Relaxed surfaces of Sr2As (R-3m)

Miller indices refer to the conventional cell with roughly a = 4.5 Å, c = 21.9 Å. A slab's termination, or an adsorbate's site, needn't be the most stable one. Unless it was free, the lattice is the bulk crystal's, which may come from another functional.

A (0001) slab (2 As and 4 Sr atoms, net moment 1 μB), relaxed in r2SCAN+rVV10:
6
Lattice="4.5723 0 0 -2.2861 3.9597 0 0 0 25.6122" pbc="T T F"
Sr 0 0 7.699
As 0 2.64 9.173
Sr 2.286 1.32 10.866
Sr 0 2.64 14.746
As 2.286 1.32 16.44
Sr 0 0 17.913
